Relaxed structures: P63/mmc La(0001) on Im-3m W(111)

4 cells of La(0001) on 3 of W(111), with [2-1-10] along [1-21]; the film is strained by +3.2% and +3.2% in the plane and −2.7% along its normal. The learned potential PET-MAD placed the film on the substrate, for up to three pairs of terminations. DFT then relaxed up to 6 Å on each side of the interface, with the rest of the substrate held and the rest of the film rigid, and the same atoms of each slab alone.

The strained slab of P63/mmc La(0001) alone (La16), relaxed in r2SCAN+rVV10:
16
Lattice="0 7.7376 0 -6.7009 -3.8688 0 0 0 21.6" pbc="T T F"
La -6.694 -1.183 6.482
La -3.343 0.751 6.482
La -6.694 2.686 6.482
La -3.343 4.62 6.482
La -4.452 -1.17 9.278
La -1.101 0.764 9.278
La -4.452 2.699 9.278
La -1.101 4.633 9.278
La -6.675 -1.193 12.335
La -3.325 0.741 12.335
La -6.675 2.676 12.335
La -3.325 4.61 12.335
La -5.573 -3.117 15.034
La -2.222 -1.182 15.034
La -5.573 0.752 15.034
La -2.222 2.686 15.034
